Relaxed crystal structures

HgTaS2 (R-3m), relaxed in r2SCAN+D3:
{"group": "R-3m", "cell": {"a": 3.343, "c": 26.59}, "sites": [["Hg", "3a", 0, 0, 0], ["Ta", "3b", 0, 0, 0.5], ["S", "6c", 0, 0, 0.2243]]}

Ta2CS2 (R-3m), relaxed in r2SCAN+D3:
{"group": "R-3m", "cell": {"a": 3.273, "c": 25.563}, "sites": [["C", "3a", 0, 0, 0], ["Ta", "6c", 0, 0, 0.3795], ["S", "6c", 0, 0, 0.2245]]}

TaS2 (R-3m), relaxed in r2SCAN+D3:
{"group": "R-3m", "cell": {"a": 3.324, "c": 36.603}, "sites": [["Ta", "6c", 0, 0, 0.0828], ["S", "6c", 0, 0, 0.7071], ["S", "6c", 0, 0, 0.792]]}

Ta2CS2 (R-3m), relaxed in r2SCAN+D3:
{"group": "R-3m", "cell": {"a": 3.211, "c": 26.355}, "sites": [["C", "3a", 0, 0, 0], ["Ta", "6c", 0, 0, 0.3802], ["S", "6c", 0, 0, 0.1091]]}

Ti3Ta2S6 (R-3m), relaxed in r2SCAN+D3:
{"group": "R-3m", "cell": {"a": 3.254, "c": 57.195}, "sites": [["Ti", "3a", 0, 0, 0], ["Ti", "6c", 0, 0, 0.0559], ["Ta", "6c", 0, 0, 0.1127], ["S", "6c", 0, 0, 0.3612], ["S", "6c", 0, 0, 0.7502], ["S", "6c", 0, 0, 0.8068]]}

TaNb2S6 (R-3m), relaxed in r2SCAN+D3:
{"group": "R-3m", "cell": {"a": 3.365, "c": 53.562}, "sites": [["Ta", "3a", 0, 0, 0], ["Nb", "6c", 0, 0, 0.1102], ["S", "6c", 0, 0, 0.695], ["S", "6c", 0, 0, 0.415], ["S", "6c", 0, 0, 0.8055]]}

TaTe2 (R-3m), relaxed in r2SCAN+D3:
{"group": "R-3m", "cell": {"a": 3.691, "c": 62.304}, "sites": [["Ta", "3a", 0, 0, 0], ["Ta", "6c", 0, 0, 0.1104], ["Te", "6c", 0, 0, 0.6955], ["Te", "6c", 0, 0, 0.415], ["Te", "6c", 0, 0, 0.806]]}
